Relaxed structures from a DFT study of interstitial H near the interface of HfO2/SiO2 on Si0.75Ge0.25(001) strained to Si

They can include metastable forms and reference structures, such as a clean host or a free molecule. Learned potentials proposed many of the starting structures, and made any amorphous part.

A periodic cell (Ge22H5Hf33O130Si100, charge +1), relaxed in HSE06:
290
Lattice="10.8885 0 0 0 10.8885 0 1.0626 -0.3853 38.1647" pbc="T T T"
O 2.84 2.754 0.094
O 8.313 8.128 0.148
Si 4.042 3.85 0.24
Si 9.474 9.263 0.221
Si 1.594 1.738 0.337
Si 1.995 7.061 0.306
Si 4.063 9.386 0.293
Si 7.203 6.979 0.415
Si 7.493 1.795 0.508
Si 9.127 3.558 0.507
Si 0.24 8.132 1.515
Ge 2.821 0.05 1.557
Si 8.506 0.042 1.647
Si 5.668 2.765 1.626
Si 3.063 5.5 1.643
Ge 5.58 8.174 1.64
Ge 8.295 5.382 1.748
Ge 0.059 2.743 1.771
Si 4.288 1.367 2.951
Ge 1.549 4.205 2.999
Si 9.805 6.781 2.97
Si 1.512 9.514 2.983
Ge 7.011 9.606 2.978
Si 6.906 4.083 3.146
Si 4.328 6.795 3.118
Si 9.759 1.282 3.182
Si 5.605 0.033 4.38
Ge 2.921 2.729 4.36
Si 8.339 2.705 4.429
Si 0.193 5.497 4.439
Ge 8.395 8.15 4.351
Si 2.905 8.191 4.373
Si 5.642 5.464 4.522
Si 0.25 10.834 4.478
Si 1.579 1.36 5.806
Si 6.968 1.359 5.753
Si 4.248 4.096 5.787
Si 9.726 4.086 5.781
Si 1.559 6.845 5.754
Si 7.034 6.822 5.827
Si 4.277 9.539 5.771
Si 9.732 9.51 5.776
Ge 8.346 -0.006 7.135
Ge 5.602 2.708 7.142
Si 2.958 0.034 7.163
Si 0.2 2.723 7.159
Ge 2.895 5.472 7.161
Si 8.402 5.463 7.169
Ge 11.06 8.137 7.169
Si 5.648 8.186 7.165
Si 9.728 1.36 8.522
Si 1.532 4.095 8.546
Ge 6.989 4.111 8.536
Si 4.308 6.81 8.541
Ge 1.561 9.559 8.537
Si 4.284 1.36 8.585
Si 9.715 6.787 8.597
Si 6.998 9.526 8.56
Si 5.68 0.017 9.929
Si 11.025 -0.009 9.903
Ge 8.347 2.688 9.943
Si 2.938 2.783 9.894
Si 11.086 5.436 9.946
Si 5.621 5.458 9.937
Ge 2.952 8.165 9.949
Si 8.351 8.173 9.936
Si 1.541 1.385 11.12
Si 4.299 4.103 11.348
Si 9.691 4.102 11.276
Si 1.551 6.796 11.322
Si 6.974 6.818 11.276
Si 4.363 9.55 11.281
Si 9.686 9.532 11.344
Si 6.99 1.33 11.392
Ge 2.944 0.095 12.497
Ge 11.045 2.645 12.535
Si 2.969 5.524 12.692
Ge 8.32 5.462 12.681
Ge 5.674 8.177 12.738
Si 11.082 8.167 12.674
Si 8.327 -0.039 12.788
Si 5.647 2.719 12.751
Ge 1.552 4.064 13.871
Si 1.635 9.579 13.869
Si 4.276 1.315 14.062
Si 9.757 1.302 14.057
Si 6.971 4.088 14.147
Si 9.727 6.835 14.067
Si 4.232 6.893 14.176
Ge 7.026 9.507 14.337
Si 2.626 2.485 15.208
Si 10.897 5.194 15.216
Si 0.541 0.167 15.286
Si 8.698 2.956 15.303
Si 3.261 8.756 15.327
Si 5.835 5.742 15.438
Si 5.047 10.403 15.38
Si 8.236 7.814 15.614
O 1.553 1.37 15.745
O 9.799 4.084 15.793
O 7.05 6.733 15.893
H 0.762 5.79 16.342
O 3.061 3.277 16.567
O 8.177 2.192 16.662
O 11.192 10.257 16.722
H 5.274 -0.062 16.794
O 2.484 8.646 16.816
O 5.117 5.377 16.865
O 8.89 8.047 17.117
Si 1.267 9.323 17.645
Si 2.621 3.371 18.102
O 6.562 3.615 18.093
Si 7.891 2.709 18.158
O 10.008 5.88 18.183
O 1.092 3.943 18.274
Si 5.343 4.659 18.277
Si 9.775 7.481 18.349
O 11.219 8.213 18.349
O 2.641 1.873 18.726
O 9.329 3.35 18.67
O 3.871 4.15 18.788
Si 10.523 4.486 18.824
O 1.924 10.223 18.85
O 7.437 1.5 19.11
H 10.963 1.636 19.202
O 5.91 5.604 19.463
Si 2.158 0.688 19.657
O 9.024 7.753 19.788
O 11.398 1.275 19.993
O 6.637 10.071 20.12
Si 7.495 0.538 20.39
O 10.732 4.715 20.393
O 9.12 0.267 20.535
Si 6.374 5.204 20.966
O 2.854 0.567 21.061
O 7.821 4.549 21.217
Si 10.293 1.024 21.288
Si 9.19 8.001 21.383
Hf 5.982 8.795 21.465
O 5.278 4.173 21.603
O 6.379 6.672 21.672
O 7.098 1.181 21.802
O 3.232 5.752 21.832
O 10.344 8.972 21.774
O 9.999 2.426 22.046
Hf 9.697 4.497 22.002
O 4.136 8.226 22.014
O 9.312 6.59 22.228
O 7.846 8.578 22.195
O 2.864 3.133 22.339
O 1.545 7.701 22.305
Si 3.884 4.368 22.362
O 11.063 0.298 22.471
Si 3.008 7.187 22.526
O 5.39 10.271 22.736
Hf 3.137 1.04 23.012
O 11.27 4.799 23.317
Hf 0.694 9.22 23.299
O 2.579 9.953 23.443
Hf 7.573 6.656 23.501
Hf 6.576 0.846 23.703
O 4.902 1.953 23.743
O 1.569 1.832 23.895
O 3.834 4.61 24.012
O 6.469 5.027 23.98
O 8.849 4.875 24.099
Hf 10.434 1.56 24.175
O 8.408 1.987 24.16
O 3.346 7.221 24.195
O 5.874 7.626 24.2
Hf 4.435 9.196 24.29
Hf 1.843 3.849 24.358
O 11.458 7.826 24.82
Hf 10.415 6.032 24.911
O 10.633 10.613 24.885
O 8.731 7.447 24.951
O 6.202 10.163 25.058
O 3.688 0.357 25.193
Hf 7.488 3.616 25.177
Hf 5.04 5.925 25.153
O 10.998 3.083 25.438
O 1.377 5.491 25.62
O 6.578 1.682 25.689
Hf 4.542 2.199 25.891
O 2.713 3.007 26.057
O 5.579 4.014 26.076
Hf 2.156 7.321 26.181
O 3.702 8.79 26.18
O 6.698 6.265 26.481
O 3.754 6.036 26.666
O 8.597 9.769 26.678
O 9.786 5.994 26.776
Hf 6.809 -0.251 26.931
O 1.444 0.772 26.998
Hf 8.295 7.584 26.959
O 1.274 9.119 27.029
Hf 10.514 10.42 26.962
O 7.983 3.757 27.063
Hf 3.003 10.474 27.077
O 9.917 1.453 27.182
Hf 0.938 2.708 27.352
O 4.691 0.875 27.491
O 6.504 8.81 27.722
Hf 6.512 4.918 28.062
O 1.953 6.91 28.229
O 9.969 7.938 28.182
O 7.257 1.136 28.342
O 10.381 3.91 28.363
Hf 8.868 2.492 28.539
O 2.246 3.788 28.481
O 4.915 3.663 28.603
Hf 3.379 5.471 28.66
O 8.019 6.18 28.705
Hf 9.95 5.851 28.926
O 5.221 6.387 29.004
O 2.761 9.733 29.028
O 10.618 10.332 29.024
Hf 0.827 8.508 29.143
Hf 5.601 1.881 29.376
O 0.927 1.866 29.497
O 7.302 3.467 29.565
Hf 5.769 8.328 29.56
O 5.408 10.482 29.8
O 3.732 1.509 30.046
O 11.07 6.93 30.265
O 9.275 1.872 30.419
Hf 2.357 2.969 30.37
O 2.905 5.097 30.535
O 7.381 8.21 30.535
Hf 10.894 0.484 30.746
Hf 3.614 10.367 30.683
O 9.545 4.655 30.907
O 4.406 8.481 31.046
O 0.89 9.356 31.041
O 5.853 2.499 31.399
Hf 7.932 3.242 31.568
O 1.945 0.849 31.747
O 1.06 3.684 31.815
Si 10.583 4.495 32.126
Si 7.717 8.4 32.103
O 3.508 3.38 32.22
O 7.069 4.92 32.239
Hf 11.163 7.864 32.318
O 9.879 0.096 32.429
O 2.4 7.21 32.418
O 9.175 7.835 32.353
O 7.471 9.945 32.477
Hf 2.521 5.185 32.627
Si 4.829 2.593 32.674
O 7.813 1.697 32.778
O 11.245 5.808 32.773
O 3.205 9.836 32.844
O 6.505 7.586 32.911
O 4.252 1.107 33.014
Si 8.412 0.241 33.085
Si 2.74 0.471 33.142
O 4.729 5.95 33.099
Hf 4.054 7.95 33.132
O 9.764 3.582 33.223
Si 6.378 5.936 33.253
O 5.427 3.3 34.01
O 11.18 8.713 34.1
O 1.916 0.78 34.453
O 2.444 5.196 34.578
O 8.265 0.059 34.703
O 7.186 5.838 34.661
Si 9.979 3.421 34.891
O 3.417 7.601 34.975
O 11.506 2.873 35.223
O 8.79 2.487 35.411
O 9.627 4.898 35.424
O 9.26 7.451 35.404
O 3.484 2.517 35.48
Si 5.108 2.774 35.541
Si 10.752 8.127 35.536
Si 1.951 1.944 35.594
Si 8.485 6.049 35.627
Si 2.441 6.441 35.608
Si 7.804 1.227 35.72
O 6.193 1.549 35.655
O 11.823 6.97 35.873
O 5.439 3.758 36.796
O 10.811 9.189 36.788
O 1.863 1.245 37.047
O 2.84 5.866 37.072
O 7.868 5.975 37.121
O 8.115 0.77 37.223
H 10.673 3.6 37.345
H 5.778 9.575 37.252
O 4.007 7.911 37.983

A periodic cell (Ge22H5Hf33O130Si100, charge +1), relaxed in HSE06:
290
Lattice="10.8885 0 0 0 10.8885 0 1.0626 -0.3853 38.1647" pbc="T T T"
O 2.855 2.763 0.088
O 8.32 8.135 0.134
Si 4.057 3.858 0.239
Si 9.483 9.269 0.217
Si 1.611 1.745 0.337
Si 2.004 7.067 0.31
Si 4.071 9.393 0.292
Si 7.212 6.984 0.402
Si 7.505 1.801 0.509
Si 9.139 3.563 0.506
Si 0.247 8.138 1.515
Si 8.515 0.045 1.646
Ge 2.832 0.056 1.559
Si 5.678 2.771 1.626
Si 3.074 5.505 1.645
Ge 5.59 8.177 1.633
Ge 8.302 5.389 1.741
Ge 0.072 2.748 1.768
Si 4.297 1.374 2.952
Ge 1.558 4.211 3
Si 9.81 6.787 2.969
Si 1.519 9.521 2.983
Ge 7.018 9.61 2.977
Si 6.916 4.091 3.144
Si 4.339 6.801 3.117
Si 9.769 1.288 3.18
Si 5.612 0.037 4.38
Ge 2.929 2.735 4.363
Si 8.347 2.71 4.427
Si 0.199 5.503 4.438
Si 2.913 8.196 4.372
Ge 8.401 8.155 4.352
Si 5.649 5.469 4.522
Si 0.257 10.839 4.479
Si 1.585 1.365 5.808
Si 6.975 1.365 5.752
Si 4.255 4.103 5.789
Si 9.732 4.092 5.781
Si 7.039 6.827 5.829
Si 1.565 6.85 5.753
Si 4.283 9.544 5.771
Si 9.737 9.515 5.778
Ge 8.35 0 7.137
Ge 5.609 2.712 7.144
Si 2.963 0.038 7.165
Si 0.204 2.728 7.16
Ge 2.899 5.478 7.162
Si 8.408 5.468 7.17
Ge 11.066 8.142 7.17
Si 5.652 8.191 7.166
Si 9.731 1.367 8.526
Si 1.535 4.1 8.549
Ge 6.996 4.115 8.539
Si 4.31 6.816 8.544
Ge 1.563 9.565 8.54
Si 4.287 1.366 8.586
Si 9.72 6.792 8.598
Si 7 9.533 8.561
Si 5.68 0.024 9.933
Si 11.028 -0.002 9.907
Si 2.94 2.787 9.897
Si 5.623 5.461 9.937
Si 8.355 8.179 9.933
Ge 8.352 2.694 9.951
Si 11.087 5.438 9.95
Ge 2.952 8.169 9.954
Si 1.541 1.393 11.128
Si 4.302 4.105 11.349
Si 9.697 4.105 11.29
Si 1.551 6.798 11.326
Si 6.978 6.823 11.27
Si 9.685 9.538 11.343
Si 4.359 9.559 11.285
Si 6.988 1.339 11.397
Ge 2.941 0.104 12.508
Ge 11.052 2.649 12.556
Si 2.972 5.523 12.693
Ge 8.316 5.47 12.683
Ge 5.675 8.18 12.729
Si 11.074 8.167 12.673
Si 8.325 -0.033 12.788
Si 5.646 2.727 12.762
Ge 1.563 4.071 13.894
Si 1.626 9.577 13.867
Si 4.272 1.326 14.077
Si 9.748 1.304 14.068
Si 9.716 6.843 14.072
Si 6.969 4.104 14.157
Si 4.242 6.893 14.167
Ge 7.016 9.511 14.327
Si 2.623 2.484 15.241
Si 10.899 5.21 15.219
Si 0.53 0.158 15.291
Si 8.697 2.971 15.308
Si 3.261 8.745 15.307
Si 5.04 10.401 15.378
Si 5.829 5.753 15.461
Si 8.22 7.832 15.614
O 1.543 1.36 15.726
O 9.808 4.093 15.785
O 7.043 6.746 15.926
H 0.772 5.818 16.331
O 3.024 3.208 16.643
O 8.156 2.223 16.664
O 11.214 10.269 16.747
H 5.269 -0.079 16.796
O 2.48 8.6 16.789
O 5.078 5.385 16.873
O 8.886 8.132 17.099
Si 1.303 9.313 17.639
O 6.435 3.551 18.081
O 9.968 5.942 18.096
Si 7.83 2.743 18.152
Si 2.517 3.38 18.156
O 1.011 4.006 18.245
Si 5.261 4.641 18.282
Si 9.762 7.53 18.326
O 11.216 8.251 18.366
O 9.193 3.495 18.664
O 3.782 4.177 18.81
Si 10.446 4.555 18.795
O 2.029 10.212 18.805
O 2.466 1.932 18.886
O 7.441 1.496 19.087
H 10.722 0.587 19.27
O 5.872 5.565 19.468
Si 2.075 0.641 19.715
O 9.006 7.786 19.765
O 11.252 0.853 20.038
O 6.504 10.096 20.095
O 10.676 4.888 20.343
Si 7.387 0.548 20.374
O 8.969 0.171 20.608
Si 6.316 5.193 20.981
O 2.742 0.544 21.138
O 7.771 4.592 21.289
Si 10.12 0.983 21.369
Si 9.188 8.027 21.36
Hf 5.939 8.779 21.435
O 5.223 4.152 21.616
O 9.92 2.518 21.701
O 6.299 6.67 21.673
O 10.36 8.994 21.731
O 6.967 1.24 21.76
O 3.191 5.73 21.866
Hf 9.698 4.488 21.952
O 4.094 8.221 22.074
O 7.816 8.583 22.147
O 9.306 6.624 22.221
O 2.803 3.119 22.413
Si 3.844 4.347 22.4
O 1.498 7.679 22.355
Si 2.959 7.165 22.556
O 10.698 0.347 22.71
O 5.384 10.24 22.72
Hf 3.047 1.035 23.076
O 11.248 4.782 23.321
Hf 11.515 9.218 23.337
Hf 7.567 6.624 23.455
O 2.504 9.945 23.459
Hf 6.545 0.835 23.66
O 4.865 1.929 23.739
O 1.44 1.798 23.939
O 3.816 4.582 24.049
O 6.455 5.004 23.976
O 8.455 1.958 24.129
O 8.84 4.869 24.092
O 3.328 7.189 24.22
O 5.868 7.602 24.209
Hf 4.411 9.156 24.251
Hf 1.791 3.822 24.373
Hf 10.388 1.438 24.575
O 11.446 7.788 24.835
Hf 10.415 6.008 24.911
O 8.715 7.408 24.936
O 6.123 10.167 25.037
O 10.703 10.417 25.017
Hf 7.496 3.603 25.143
O 3.616 0.38 25.184
Hf 5.04 5.91 25.155
O 11.007 3.151 25.547
O 6.584 1.675 25.64
O 1.386 5.483 25.623
Hf 4.547 2.197 25.863
O 2.716 2.978 26.074
O 5.595 3.999 26.093
Hf 2.163 7.307 26.177
O 3.699 8.796 26.157
O 6.702 6.244 26.486
O 8.495 9.746 26.586
O 3.768 6.033 26.683
O 9.82 6.016 26.811
Hf 8.275 7.587 26.926
Hf 6.725 10.609 26.903
O 1.383 0.748 27.011
O 9.822 1.345 26.954
O 8.011 3.736 27.032
O 1.315 9.091 27.047
Hf 10.427 10.216 27.034
Hf 2.965 10.475 27.045
Hf 1.008 2.693 27.394
O 4.697 0.862 27.462
O 6.474 8.781 27.713
O 9.992 8.159 28.021
Hf 6.538 4.895 28.051
O 7.247 1.093 28.312
O 1.973 6.906 28.251
Hf 8.869 2.395 28.447
O 10.378 3.838 28.355
O 2.285 3.803 28.494
O 4.942 3.662 28.627
Hf 3.415 5.489 28.672
O 8.056 6.185 28.698
Hf 9.96 5.772 28.896
O 5.262 6.371 29.018
O 2.771 9.738 29.022
Hf 0.862 8.512 29.139
O 10.653 10.381 29.067
Hf 5.616 1.863 29.367
O 0.973 1.882 29.503
O 7.359 3.428 29.514
Hf 5.791 8.32 29.566
O 5.422 10.476 29.795
O 3.756 1.503 30.04
O 11.001 6.951 30.191
O 9.299 1.842 30.358
Hf 2.405 2.98 30.382
O 2.914 5.108 30.545
O 7.419 8.226 30.521
Hf 3.625 10.358 30.675
Hf 10.931 0.508 30.765
O 9.593 4.624 30.886
O 4.414 8.47 31.036
O 0.937 9.342 31.044
O 5.887 2.498 31.381
Hf 7.972 3.231 31.52
O 1.991 0.846 31.753
O 1.099 3.664 31.833
Si 10.62 4.481 32.119
Si 7.745 8.402 32.092
O 3.556 3.387 32.214
O 7.098 4.909 32.204
Hf 11.184 7.869 32.32
O 9.91 0.099 32.436
O 2.424 7.212 32.423
O 9.2 7.833 32.353
O 7.499 9.943 32.476
Hf 2.56 5.186 32.634
O 7.851 1.699 32.745
Si 4.877 2.598 32.669
O 11.276 5.811 32.733
O 6.53 7.575 32.885
O 3.253 9.839 32.851
O 4.298 1.116 33.02
Si 8.436 0.244 33.08
Si 2.79 0.475 33.148
O 4.757 5.943 33.086
Hf 4.084 7.949 33.131
O 9.795 3.583 33.218
Si 6.41 5.923 33.225
O 5.466 3.31 34.006
O 11.2 8.718 34.093
O 1.955 0.782 34.452
O 2.459 5.199 34.582
O 7.222 5.83 34.632
O 8.279 0.072 34.696
Si 10.006 3.424 34.887
O 3.448 7.595 34.972
O 11.531 2.873 35.216
O 8.81 2.494 35.403
O 9.657 4.903 35.415
O 9.283 7.454 35.39
O 3.509 2.531 35.471
Si 5.133 2.786 35.538
Si 10.77 8.134 35.532
Si 1.98 1.95 35.591
Si 8.509 6.049 35.613
Si 2.463 6.445 35.61
Si 7.824 1.237 35.719
O 6.215 1.559 35.653
O 11.847 6.982 35.864
O 5.459 3.769 36.794
O 10.824 9.196 36.782
O 1.887 1.251 37.041
O 2.854 5.87 37.075
O 7.883 5.981 37.103
O 8.136 0.777 37.219
H 5.782 9.581 37.248
H 10.68 3.6 37.341
O 4.011 7.919 37.983

A periodic cell (Ge22H5Hf33O130Si100, net moment 1 μB), relaxed in HSE06:
290
Lattice="10.8885 0 0 0 10.8885 0 1.0626 -0.3853 38.1647" pbc="T T T"
O 2.846 2.756 0.108
Si 4.049 3.852 0.241
O 8.317 8.132 0.158
Si 9.481 9.264 0.218
Si 1.6 1.739 0.345
Si 2.003 7.061 0.303
Si 4.072 9.388 0.295
Si 7.208 6.98 0.418
Si 7.5 1.797 0.509
Si 9.135 3.56 0.51
Si 0.249 8.134 1.514
Si 8.517 0.045 1.647
Ge 2.831 0.052 1.562
Si 5.677 2.77 1.628
Si 3.071 5.504 1.644
Ge 5.588 8.177 1.645
Ge 0.066 2.747 1.777
Ge 8.303 5.385 1.75
Si 4.298 1.371 2.953
Ge 1.558 4.21 3.002
Si 9.814 6.785 2.971
Si 1.521 9.516 2.984
Ge 7.021 9.611 2.98
Si 6.914 4.087 3.149
Si 4.335 6.798 3.121
Si 9.767 1.285 3.186
Si 5.615 0.038 4.383
Ge 2.932 2.734 4.363
Si 8.347 2.709 4.433
Si 0.203 5.503 4.442
Si 2.914 8.195 4.376
Ge 8.405 8.154 4.353
Si 5.651 5.468 4.524
Si 0.26 10.837 4.479
Si 1.59 1.363 5.808
Si 6.977 1.365 5.757
Si 4.258 4.102 5.79
Si 9.736 4.091 5.783
Si 1.568 6.85 5.758
Si 7.044 6.827 5.829
Si 4.287 9.544 5.773
Si 9.743 9.514 5.779
Ge 8.359 0.001 7.137
Ge 5.612 2.714 7.147
Si 2.969 0.039 7.167
Si 0.211 2.728 7.159
Ge 2.906 5.479 7.164
Si 8.412 5.469 7.172
Ge 11.071 8.143 7.173
Si 5.659 8.192 7.166
Si 9.741 1.367 8.525
Si 1.543 4.099 8.546
Ge 7 4.117 8.54
Si 4.319 6.817 8.544
Ge 1.572 9.564 8.543
Si 4.293 1.366 8.59
Si 9.726 6.794 8.601
Si 7.011 9.533 8.559
Si 5.695 0.024 9.93
Si 11.038 -0.001 9.909
Ge 8.361 2.696 9.947
Si 2.946 2.79 9.899
Si 11.099 5.44 9.946
Si 5.631 5.466 9.94
Si 8.363 8.184 9.937
Ge 2.966 8.172 9.956
Si 1.551 1.392 11.13
Si 9.704 4.11 11.281
Si 1.564 6.797 11.323
Si 6.984 6.831 11.275
Si 9.698 9.54 11.348
Si 4.379 9.56 11.285
Si 7.006 1.337 11.394
Si 4.308 4.11 11.35
Ge 2.965 0.107 12.502
Ge 11.051 2.65 12.546
Si 5.662 2.729 12.747
Si 2.98 5.528 12.701
Ge 8.335 5.481 12.677
Ge 5.686 8.185 12.742
Si 11.097 8.17 12.669
Si 8.341 -0.029 12.796
Ge 1.562 4.064 13.88
Si 1.651 9.581 13.855
Si 4.297 1.331 14.068
Si 9.764 1.313 14.076
Si 6.982 4.109 14.134
Si 9.741 6.847 14.07
Si 4.243 6.905 14.182
Ge 7.037 9.515 14.342
Si 2.646 2.492 15.224
Si 10.906 5.203 15.22
Si 0.555 0.157 15.277
Si 8.689 2.973 15.308
Si 3.264 8.763 15.339
Si 5.847 5.753 15.444
Si 5.056 10.411 15.385
Si 8.254 7.829 15.625
O 1.605 1.331 15.707
O 9.797 4.101 15.777
O 7.068 6.743 15.883
H 0.774 5.808 16.334
O 8.094 2.239 16.64
O 3.036 3.291 16.58
O 11.208 10.199 16.666
H 5.294 -0.052 16.793
O 2.497 8.636 16.818
O 5.132 5.384 16.861
O 8.902 8.077 17.119
H 10.491 1.571 17.41
Si 1.292 9.348 17.662
Si 2.56 3.388 18.119
O 6.414 3.514 18.113
Si 7.821 2.72 18.158
O 1.037 3.979 18.228
O 10.031 5.921 18.163
Si 5.283 4.651 18.282
Si 9.793 7.509 18.358
O 11.23 8.248 18.37
O 9.177 3.499 18.63
O 2.652 1.92 18.76
O 3.784 4.247 18.778
Si 10.473 4.493 18.802
O 1.964 10.273 18.809
O 7.479 1.475 19.103
O 5.918 5.58 19.45
Si 2.049 0.751 19.676
O 9.02 7.756 19.79
O 11.431 1.24 20.052
O 6.649 10.069 20.131
Si 7.518 0.539 20.404
O 10.69 4.71 20.375
O 9.106 0.239 20.623
O 2.91 0.568 21.023
Si 6.361 5.187 20.961
Si 10.372 1.016 21.222
O 7.8 4.531 21.243
Si 9.185 7.983 21.389
Hf 5.981 8.791 21.455
O 5.256 4.162 21.592
O 6.357 6.655 21.667
O 7.046 1.21 21.786
O 3.227 5.759 21.834
O 10.342 8.939 21.79
Hf 9.689 4.453 21.989
O 4.139 8.226 22.047
O 10.017 2.403 22.059
O 9.298 6.566 22.228
O 7.835 8.551 22.198
O 2.835 3.146 22.331
O 1.543 7.705 22.318
Si 3.867 4.369 22.355
O 11.031 0.272 22.503
Si 3.002 7.188 22.538
O 5.402 10.252 22.737
Hf 3.119 1.033 22.932
O 11.258 4.797 23.31
Hf 0.687 9.233 23.3
O 2.584 9.958 23.447
Hf 7.56 6.629 23.487
Hf 6.564 0.845 23.679
O 4.873 1.93 23.732
O 1.571 1.817 23.883
O 3.824 4.598 24.01
O 6.453 5.003 23.988
Hf 10.423 1.54 24.115
O 8.837 4.86 24.107
O 8.391 1.979 24.161
O 3.335 7.208 24.209
O 5.865 7.602 24.212
Hf 1.828 3.827 24.337
Hf 4.432 9.191 24.29
O 11.447 7.825 24.828
Hf 10.41 6.028 24.89
O 8.713 7.433 24.944
O 10.629 10.609 24.901
O 6.209 10.152 25.052
O 3.7 0.325 25.233
Hf 7.482 3.603 25.178
Hf 5.026 5.912 25.154
O 10.991 3.06 25.422
O 1.361 5.48 25.615
O 6.559 1.673 25.684
Hf 4.522 2.181 25.867
O 2.699 3.002 26.053
O 5.569 4.002 26.095
Hf 2.143 7.31 26.174
O 3.696 8.768 26.189
O 6.685 6.261 26.492
O 3.74 6.019 26.672
O 8.598 9.76 26.683
O 9.774 5.99 26.767
Hf 6.815 -0.251 26.913
Hf 8.29 7.573 26.943
O 1.448 0.766 27.023
O 1.27 9.114 27.038
Hf 10.517 10.421 26.954
O 7.972 3.746 27.073
Hf 3.01 10.463 27.076
O 9.92 1.449 27.207
Hf 0.927 2.704 27.322
O 4.681 0.893 27.51
O 6.494 8.818 27.723
Hf 6.5 4.911 28.061
O 1.929 6.892 28.23
O 9.964 7.925 28.182
O 7.25 1.133 28.341
O 10.375 3.906 28.363
Hf 8.862 2.491 28.542
O 2.232 3.776 28.483
O 4.898 3.675 28.635
Hf 3.368 5.461 28.656
O 8.015 6.166 28.708
Hf 9.947 5.85 28.908
O 5.207 6.391 29.008
O 2.763 9.707 29.038
O 10.612 10.319 29.033
Hf 0.821 8.502 29.14
Hf 5.586 1.874 29.363
O 0.912 1.86 29.524
O 7.289 3.457 29.572
Hf 5.761 8.328 29.554
O 5.396 10.477 29.811
O 3.722 1.499 30.061
O 11.054 6.927 30.274
O 9.257 1.86 30.43
Hf 2.348 2.961 30.365
O 2.884 5.096 30.539
O 7.372 8.209 30.538
Hf 10.884 0.475 30.746
Hf 3.602 10.358 30.686
O 9.536 4.635 30.919
O 0.894 9.347 31.047
O 4.408 8.474 31.06
O 5.848 2.483 31.407
Hf 7.921 3.228 31.562
O 1.939 0.834 31.765
O 1.058 3.674 31.828
Si 10.578 4.482 32.132
Si 7.709 8.399 32.103
O 3.506 3.377 32.224
O 7.069 4.911 32.25
Hf 11.156 7.853 32.306
O 9.874 0.087 32.441
O 2.394 7.202 32.423
O 9.167 7.837 32.361
O 7.462 9.942 32.487
Hf 2.512 5.176 32.621
Si 4.824 2.587 32.676
O 7.81 1.696 32.798
O 11.237 5.799 32.777
O 6.504 7.579 32.918
O 3.209 9.829 32.863
O 4.245 1.108 33.04
Si 8.407 0.237 33.091
O 4.73 5.942 33.107
Hf 4.053 7.942 33.126
Si 2.738 0.462 33.153
O 9.771 3.571 33.241
Si 6.378 5.93 33.256
O 5.424 3.296 34.015
O 11.184 8.699 34.1
O 1.917 0.772 34.47
O 2.439 5.19 34.581
O 8.262 0.052 34.713
O 7.187 5.834 34.668
Si 9.982 3.416 34.9
O 3.418 7.598 34.981
O 11.508 2.868 35.244
O 8.796 2.482 35.431
O 9.626 4.89 35.441
O 9.263 7.445 35.414
O 3.485 2.515 35.499
Si 5.109 2.772 35.542
Si 10.757 8.12 35.534
Si 1.954 1.939 35.603
Si 8.486 6.044 35.63
Si 2.443 6.437 35.604
Si 7.805 1.223 35.724
O 6.195 1.549 35.668
O 11.827 6.966 35.889
O 5.441 3.759 36.799
O 10.813 9.187 36.787
O 1.867 1.241 37.059
O 2.849 5.864 37.074
O 7.868 5.976 37.128
O 8.114 0.765 37.231
H 5.788 9.576 37.255
H 10.688 3.608 37.354
O 4.016 7.913 37.988
